Relaxed crystal structures

Ti5Sn2C3 (R-3m), relaxed in r2SCAN+rVV10:
{"group": "R-3m", "cell": {"a": 3.141, "c": 48.425}, "sites": [["Ti", "3a", 0, 0, 0], ["Ti", "6c", 0, 0, 0.1896], ["Ti", "6c", 0, 0, 0.2853], ["Sn", "6c", 0, 0, 0.0958], ["C", "3b", 0, 0, 0.5], ["C", "6c", 0, 0, 0.3596]]}

Zr3SnC (Cmcm), relaxed in r2SCAN+rVV10:
{"group": "Cmcm", "cell": {"a": 3.455, "b": 11.904, "c": 9.171}, "sites": [["Zr", "4c", 0, 0.0404, 0.25], ["Zr", "8f", 0, 0.3765, 0.042], ["Sn", "4c", 0, 0.7475, 0.25], ["C", "4a", 0, 0, 0]]}

Zr3SnC (Pm-3m), relaxed in r2SCAN+rVV10:
{"group": "Pm-3m", "cell": {"a": 4.551}, "sites": [["Sn", "1a", 0, 0, 0], ["C", "1b", 0.5, 0.5, 0.5], ["Zr", "3c", 0, 0.5, 0.5]]}

Zr3SnC (Pnma), no spin, relaxed in r2SCAN+rVV10:
{"group": "Pnma", "cell": {"a": 6.352, "b": 9.206, "c": 6.437}, "sites": [["Sn", "4c", 0.0389, 0.25, 0.9872], ["C", "4b", 0, 0, 0.5], ["Zr", "4c", 0.5152, 0.25, 0.0451], ["Zr", "8d", 0.2929, 0.0208, 0.7083]]}
